Relaxed structures from a DFT study of the aqueous cleavage of the Si-N bond of Si(NH2)2F-NHSiH3 (a cluster model of silicon nitride) by F⁻; 1 further explicit water

They can include metastable forms and fragments. Learned potentials proposed many of the starting structures.

The reactants' complex (2 F, 10 H, 3 N, 1 O and 2 Si atoms, charge -1, singlet), relaxed in B3LYP-D4 in a continuum of water:
18
pbc="F F F"
N -0.597 2.139 -0.346
Si 0.219 0.7 -0.721
N -0.807 -0.194 -1.768
F 1.647 0.996 -1.485
N 0.72 -0.168 0.649
Si 2.297 -0.676 1.125
F -1.367 -1 2.231
O -2.788 -1.32 0.117
H -1.156 2.634 -1.038
H -0.234 2.774 0.361
H -0.423 -1.034 -2.201
H -1.35 0.322 -2.462
H -0.054 -0.481 1.282
H 2.176 -1.387 2.422
H 2.93 -1.6 0.144
H 3.236 0.466 1.298
H -2.188 -0.962 -0.573
H -2.26 -1.21 0.966

The products' complex (2 F, 10 H, 3 N, 1 O and 2 Si atoms, charge -1, singlet), relaxed in B3LYP-D4 in a continuum of water:
18
pbc="F F F"
N 1.238 0.859 -1.099
Si -0.115 -0.056 -1.714
N -1.308 -0.782 -0.689
F -1.066 1.393 -1.82
N 0.784 0.757 1.971
Si -0.488 -0.141 2.697
F 0.843 -1.526 -1.631
O -0.282 -0.247 -3.397
H 1.263 1.863 -1.26
H 2.17 0.46 -1.164
H -2.03 -0.221 -0.249
H -1.103 -1.624 -0.162
H 0.896 0.767 0.946
H -1.805 0.399 2.276
H -0.512 -1.607 2.414
H -0.355 0.013 4.171
H 1.698 0.733 2.422
H 0.172 -1.04 -3.712

An intermediate (2 F, 10 H, 3 N, 1 O and 2 Si atoms, charge -1, singlet), relaxed in B3LYP-D4 in a continuum of water:
18
pbc="F F F"
N -0.095 1.823 -0.455
Si 0.548 0.197 -0.727
N 2.029 -0.1 -1.586
F 1.443 0.307 0.787
N -0.365 -1.129 -0.033
Si -0.155 -1.818 1.522
F -0.363 0.084 -2.211
O -2.507 1.452 0.856
H 0.469 2.427 0.143
H -0.353 2.339 -1.295
H 2.067 0.002 -2.596
H 2.924 0.109 -1.153
H -1.072 -1.553 -0.629
H 1.191 -2.408 1.764
H -0.418 -0.882 2.651
H -1.139 -2.932 1.654
H -2.577 0.488 0.92
H -1.627 1.594 0.387
